Relaxed surfaces of Mn11Ge8 (Pnma)

Miller indices refer to the conventional cell with roughly a = 13.0 Å, b = 5.0 Å, c = 15.7 Å. A slab's termination, or an adsorbate's site, needn't be the most stable one. Unless it was free, the lattice is the bulk crystal's, which may come from another functional.

A (001) slab with Cl added as an adsorbate (1 Cl, 32 Ge and 44 Mn atoms, net moment 142.2 μB), relaxed in r2SCAN with the first 59 atoms held:
77
Lattice="5.0742 0 0 0 13.2307 0 0 0 29.9629" pbc="T T F"
Mn 3.806 8.247 5.895
Ge 3.806 0.615 5.967
Mn 1.269 9.975 6.387
Mn 1.269 1.572 6.46
Ge 1.269 7.298 6.488
Ge 3.806 10.386 7.01
Ge 0.004 3.824 7.267
Ge 2.533 3.824 7.267
Mn 3.806 6.005 7.262
Mn 0.001 12.481 7.673
Mn 2.536 12.481 7.673
Mn 3.806 1.812 8.167
Mn 2.56 8.372 8.461
Mn 5.052 8.372 8.461
Mn 1.269 5.674 8.787
Ge 1.269 1.133 8.929
Ge 1.269 10.548 8.876
Mn 3.806 4.062 9.689
Ge 3.806 6.507 9.664
Mn 3.806 10.662 9.724
Ge 3.806 13.143 9.812
Ge 1.269 3.925 10.607
Ge 1.269 7.675 10.576
Mn 1.269 12.336 10.599
Mn 2.566 1.789 10.99
Mn 5.046 1.789 10.99
Mn 3.806 8.402 11.255
Mn 2.543 5.824 11.803
Mn 5.068 5.824 11.803
Ge 0.02 10.415 11.926
Ge 2.517 10.415 11.926
Ge 3.806 3.66 12.2
Mn 3.806 12.64 12.195
Ge 1.269 0.652 12.744
Mn 1.269 8.339 13.035
Mn 1.269 3.328 13.245
Ge 3.806 7.357 13.478
Mn 3.806 1.662 13.608
Mn 1.269 11.569 13.855
Ge 1.269 5.874 13.985
Mn 3.806 9.902 14.218
Mn 3.806 4.891 14.427
Ge 3.806 12.579 14.719
Mn 1.269 0.591 15.268
Ge 1.269 9.57 15.263
Ge 2.557 2.815 15.537
Ge 5.054 2.815 15.537
Mn 0.006 7.406 15.66
Mn 2.531 7.406 15.66
Mn 1.269 4.829 16.207
Mn 0.029 11.441 16.473
Mn 2.508 11.441 16.473
Mn 3.806 0.895 16.864
Ge 3.806 5.556 16.887
Ge 3.806 9.305 16.856
Ge 1.269 0.088 17.651
Mn 1.269 2.568 17.739
Ge 1.269 6.724 17.799
Mn 1.269 9.169 17.774
Ge 3.797 12.095 18.533
Ge 3.808 2.685 18.635
Mn 3.819 7.555 18.632
Mn 0.037 4.861 19.036
Mn 2.535 4.859 19.041
Mn 1.269 11.411 19.294
Mn 5.068 0.715 19.801
Mn 2.528 0.751 19.789
Mn 1.281 7.183 20.221
Ge 0 9.378 20.161
Ge 2.548 9.379 20.164
Ge 1.224 2.886 20.306
Ge 3.861 6.074 20.868
Mn 3.803 11.62 20.998
Mn 3.771 3.185 21.19
Ge 1.278 12.603 21.499
Mn 1.403 4.935 21.689
Cl 2.774 3.788 23.29

A (001) slab (32 Ge and 44 Mn atoms, net moment 142.8 μB), relaxed in r2SCAN with the first 59 atoms held:
76
Lattice="5.0742 0 0 0 13.2307 0 0 0 29.9629" pbc="T T F"
Mn 3.806 8.247 5.895
Ge 3.806 0.615 5.967
Mn 1.269 9.975 6.387
Mn 1.269 1.572 6.46
Ge 1.269 7.298 6.488
Ge 3.806 10.386 7.01
Ge 0.004 3.824 7.267
Ge 2.533 3.824 7.267
Mn 3.806 6.005 7.262
Mn 0.001 12.481 7.673
Mn 2.536 12.481 7.673
Mn 3.806 1.812 8.167
Mn 2.56 8.372 8.461
Mn 5.052 8.372 8.461
Mn 1.269 5.674 8.787
Ge 1.269 1.133 8.929
Ge 1.269 10.548 8.876
Mn 3.806 4.062 9.689
Ge 3.806 6.507 9.664
Mn 3.806 10.662 9.724
Ge 3.806 13.143 9.812
Ge 1.269 3.925 10.607
Ge 1.269 7.675 10.576
Mn 1.269 12.336 10.599
Mn 2.566 1.789 10.99
Mn 5.046 1.789 10.99
Mn 3.806 8.402 11.255
Mn 2.543 5.824 11.803
Mn 5.068 5.824 11.803
Ge 0.02 10.415 11.926
Ge 2.517 10.415 11.926
Ge 3.806 3.66 12.2
Mn 3.806 12.64 12.195
Ge 1.269 0.652 12.744
Mn 1.269 8.339 13.035
Mn 1.269 3.328 13.245
Ge 3.806 7.357 13.478
Mn 3.806 1.662 13.608
Mn 1.269 11.569 13.855
Ge 1.269 5.874 13.985
Mn 3.806 9.902 14.218
Mn 3.806 4.891 14.427
Ge 3.806 12.579 14.719
Mn 1.269 0.591 15.268
Ge 1.269 9.57 15.263
Ge 2.557 2.815 15.537
Ge 5.054 2.815 15.537
Mn 0.006 7.406 15.66
Mn 2.531 7.406 15.66
Mn 1.269 4.829 16.207
Mn 0.029 11.441 16.473
Mn 2.508 11.441 16.473
Mn 3.806 0.895 16.864
Ge 3.806 5.556 16.887
Ge 3.806 9.305 16.856
Ge 1.269 0.088 17.651
Mn 1.269 2.568 17.739
Ge 1.269 6.724 17.799
Mn 1.269 9.169 17.774
Ge 3.808 12.097 18.532
Ge 3.808 2.68 18.586
Mn 3.808 7.556 18.676
Mn 0.022 4.855 19.002
Mn 2.513 4.852 18.999
Mn 1.272 11.419 19.295
Mn 0 0.744 19.794
Mn 2.54 0.748 19.787
Mn 1.273 7.224 20.208
Ge 0.001 9.405 20.189
Ge 2.552 9.406 20.186
Ge 1.265 2.842 20.453
Ge 3.801 5.932 20.973
Mn 3.812 11.652 21.001
Mn 3.802 3.252 21.075
Ge 1.277 12.606 21.495
Mn 1.27 4.978 21.569
